Relaxed crystal structures

ZnAl2SiP4 (I-42m), relaxed in r2SCAN:
{"group": "I-42m", "cell": {"a": 5.43, "c": 10.699}, "sites": [["Zn", "2a", 0, 0, 0], ["Si", "2b", 0, 0, 0.5], ["Al", "4d", 0, 0.5, 0.25], ["P", "8i", 0.2601, 0.2601, 0.1218]]}

BeAl2SiP4 (I-42m), relaxed in r2SCAN:
{"group": "I-42m", "cell": {"a": 5.293, "c": 10.631}, "sites": [["Be", "2a", 0, 0, 0], ["Si", "2b", 0, 0, 0.5], ["Al", "4d", 0, 0.5, 0.25], ["P", "8i", 0.2463, 0.2463, 0.1165]]}

BeAl2SiAs4 (I-4), relaxed in r2SCAN:
{"group": "I-4", "cell": {"a": 5.516, "c": 10.957}, "sites": [["Al", "2a", 0, 0, 0], ["Si", "2b", 0, 0, 0.5], ["Al", "2c", 0, 0.5, 0.25], ["Be", "2d", 0, 0.5, 0.75], ["As", "8g", 0.2714, 0.2436, 0.1295]]}

BeAl2SiAs4 (Pc), relaxed in r2SCAN:
{"group": "Pn", "cell": {"a": 7.774, "b": 6.708, "c": 6.4, "beta": 90.08}, "sites": [["Al", "2a", 0, 0.833, 0], ["Be", "2a", 0.5024, 0.8289, 0.0005], ["Al", "2a", 0.2519, 0.3391, -0.0003], ["Si", "2a", 0.7509, 0.3304, 0.0001], ["As", "2a", 0.0076, 0.85, 0.3848], ["As", "2a", 0.4946, 0.8275, 0.3569], ["As", "2a", 0.2375, 0.3366, 0.3843], ["As", "2a", 0.7648, 0.3182, 0.3701]]}
